Relaxed structures: I-42d CdSnAs2(100) on I4/mmm Ba2SnO4(001)

1 cell of CdSnAs2(100) on 4 of Ba2SnO4(001), with [010] along [1-10]; the film is strained by −2.2% and −4.3% in the plane and +3.9% along its normal. The learned potential PET-MAD placed the film on the substrate, for up to three pairs of terminations. DFT then relaxed up to 6 Å on each side of the interface, with the rest of the substrate held and the rest of the film rigid, and the same atoms of each slab alone.

The interface (32 As, 24 Ba, 16 Cd, 48 O and 28 Sn atoms), relaxed in r2SCAN+rVV10:
148
Lattice="4.1438 4.1438 0 -8.2876 8.2876 0 0 0 60.48" pbc="T T F"
O -0.004 0.003 7.92
O -4.148 4.147 7.92
O -0.004 4.147 7.92
O -4.148 8.291 7.92
Ba -2.071 2.072 8.017
Ba 2.072 2.072 8.017
Ba -6.215 6.216 8.017
Ba -2.071 6.216 8.017
O -0.002 2.074 9.962
O -2.075 4.144 9.961
Sn -0.004 4.145 9.959
O 2.069 4.144 9.961
Sn 4.14 4.145 9.959
O -4.146 6.217 9.962
O -0.002 6.217 9.962
O -6.219 8.288 9.961
Sn -4.147 8.289 9.959
O -2.075 8.288 9.961
Sn -0.004 8.289 9.959
O -4.146 10.361 9.962
Ba 2.067 2.071 11.904
Ba -2.076 6.215 11.904
Ba 2.067 6.215 11.904
Ba -2.076 10.359 11.904
O -0.001 0.005 12.028
O -4.145 4.149 12.028
O -0.001 4.149 12.028
O -4.145 8.293 12.028
O -2.072 2.072 14.525
O 2.072 2.072 14.525
O -6.216 6.216 14.525
O -2.072 6.216 14.525
Ba 0 0 14.649
Ba -4.144 4.144 14.649
Ba 0 4.144 14.649
Ba -4.144 8.288 14.649
Sn -2.072 2.072 16.595
O 0 2.072 16.595
Sn 2.072 2.072 16.595
O -2.072 4.144 16.595
O 2.072 4.144 16.595
Sn -6.216 6.216 16.595
O -4.144 6.216 16.595
Sn -2.072 6.216 16.595
O 0 6.216 16.595
O -6.216 8.288 16.595
O -2.072 8.288 16.595
O -4.144 10.36 16.595
Ba 0 0 18.542
Ba -4.144 4.144 18.542
Ba 0 4.144 18.542
Ba -4.144 8.288 18.542
O -2.072 2.072 18.666
O 2.072 2.072 18.666
O -6.216 6.216 18.666
O -2.072 6.216 18.666
O -4.102 12.337 21.112
O -0.095 4.194 21.18
O -4.051 8.184 21.165
O -0.01 8.292 21.225
Ba -2.065 6.182 21.334
Ba 2.046 6.214 21.308
Ba -6.205 10.328 21.283
Ba -2.045 10.309 21.297
O 0.002 2.034 23.102
O 2.083 4.101 23.118
Sn 0 4.107 23.237
O -6.175 8.242 23.151
Sn -4.126 8.244 23.214
O -4.135 10.293 23.222
Sn -4.123 12.381 23.155
O -0.008 6.208 23.317
Sn -0.005 8.258 23.293
O -2.106 4.099 23.38
O -4.12 6.178 23.395
O -2.07 8.261 23.371
O 0.11 4.037 25.235
Ba 2.246 5.973 25.228
O -8.251 8.306 25.161
Ba 2 2.057 25.257
Ba -6.288 6.306 25.285
O -4.376 8.319 25.315
Ba -1.956 6.115 25.366
O -0.23 8.251 25.451
As -3.578 3.73 27.138
As -4.077 8.481 27.199
Sn -4.327 11.046 28.339
Sn -4.55 5.904 28.438
Cd -0.51 6.167 28.779
Cd -0.174 1.346 29.126
As -2.509 10.065 29.995
As -6.174 10.179 30.112
As -2.605 5.987 30.187
As 1.682 6.001 30.213
Sn 1.718 3.861 31.743
Cd -6.51 7.941 31.688
Sn -2.425 3.942 31.763
Cd -2.44 8.118 31.753
As -0.348 3.958 33.274
As 3.788 3.97 33.328
As -0.337 8.092 33.33
As -4.49 8.103 33.375
Cd -0.357 1.911 34.922
Sn -4.482 6.018 34.911
Cd -0.334 6.006 34.922
Sn -4.503 10.192 34.909
As 1.735 1.877 36.509
As -2.427 6.042 36.506
As -2.42 10.174 36.452
As 1.726 6.031 36.553
Sn 1.734 3.946 38.089
Sn -2.431 3.977 38.088
Cd -6.549 8.078 38.1
Cd -2.428 8.127 38.1
As -0.348 3.958 39.631
As 3.788 3.97 39.685
As -4.49 8.103 39.732
As -0.337 8.092 39.687
Cd -0.357 1.911 41.279
Sn -4.482 6.018 41.268
Cd -0.334 6.006 41.279
Sn -4.503 10.192 41.266
As -2.42 10.174 42.81
As 1.735 1.877 42.866
As -2.427 6.042 42.863
As 1.726 6.031 42.91
Sn 1.734 3.946 44.447
Sn -2.431 3.977 44.445
Cd -6.549 8.078 44.457
Cd -2.428 8.127 44.457
As -0.348 3.958 45.988
As 3.788 3.97 46.042
As -0.337 8.092 46.044
As -4.49 8.103 46.089
Cd -0.268 1.913 47.643
Cd -0.409 5.983 47.57
Sn -4.458 10.18 47.629
Sn -4.447 6.051 47.667
As 1.677 5.957 49.059
As 1.827 1.948 49.244
As -2.4 5.816 49.27
As -2.403 10.188 49.282
Cd -1.502 7.966 50.393
Cd -7.244 8.21 50.648
Sn -2.811 3.693 50.809
Sn 1.54 4.037 50.798
As -0.615 3.213 52.327
As -0.649 0.737 52.465

The strained slab of I-42d CdSnAs2(100) alone (32 As, 16 Cd and 16 Sn atoms), relaxed in r2SCAN+rVV10:
64
Lattice="4.1438 4.1438 0 -8.2876 8.2876 0 0 0 40.32" pbc="T T F"
As -1.248 8.212 7.405
As -3.726 8.156 7.543
Sn -4.552 6.017 9.083
Sn -4.217 10.359 9.057
Cd -0.436 6.527 9.214
Cd -0.193 0.749 9.425
As -2.453 5.708 10.616
As 1.727 5.793 10.558
As -6.355 9.96 10.576
As -2.336 10.045 10.807
Sn -2.393 3.693 12.214
Sn 1.71 3.711 12.182
Cd -2.419 7.825 12.193
Cd -6.514 7.993 12.289
As -0.332 3.742 13.752
As -0.321 7.877 13.809
As -4.483 12.042 13.806
As -4.473 7.887 13.854
Cd -0.34 1.695 15.4
Sn -4.465 5.802 15.389
Cd -0.317 5.79 15.4
Sn -4.486 9.976 15.387
As -2.404 9.958 16.931
As -2.411 5.827 16.985
As 1.743 5.815 17.032
As -6.537 9.948 16.987
Sn 1.751 3.73 18.568
Sn -2.414 3.761 18.566
Cd -6.533 7.862 18.579
Cd -2.412 7.911 18.579
As -0.332 3.742 20.109
As -4.473 7.887 20.21
As -0.321 7.877 20.166
As -4.483 12.042 20.163
Sn -4.465 5.802 21.746
Sn -4.486 9.976 21.745
Cd -0.34 1.695 21.757
Cd -0.317 5.79 21.757
As -2.411 5.827 23.342
As -6.537 9.948 23.344
As -2.404 9.958 23.288
As 1.743 5.815 23.389
Sn 1.751 3.73 24.925
Sn -2.414 3.761 24.923
Cd -6.533 7.862 24.936
Cd -2.412 7.911 24.936
As -0.332 3.742 26.467
As -0.321 7.877 26.523
As -4.483 12.042 26.52
As -4.473 7.887 26.568
Cd -0.392 5.767 28.049
Cd -0.252 1.697 28.122
Sn -4.431 5.835 28.145
Sn -4.441 9.964 28.107
As 1.693 5.741 29.537
As -2.384 5.601 29.748
As -6.444 10.02 29.722
As -2.386 9.972 29.76
Cd -1.485 7.75 30.871
Cd -7.228 7.994 31.126
Sn -2.795 3.477 31.288
Sn 1.556 3.821 31.276
As -0.598 2.997 32.805
As 3.511 4.665 32.943
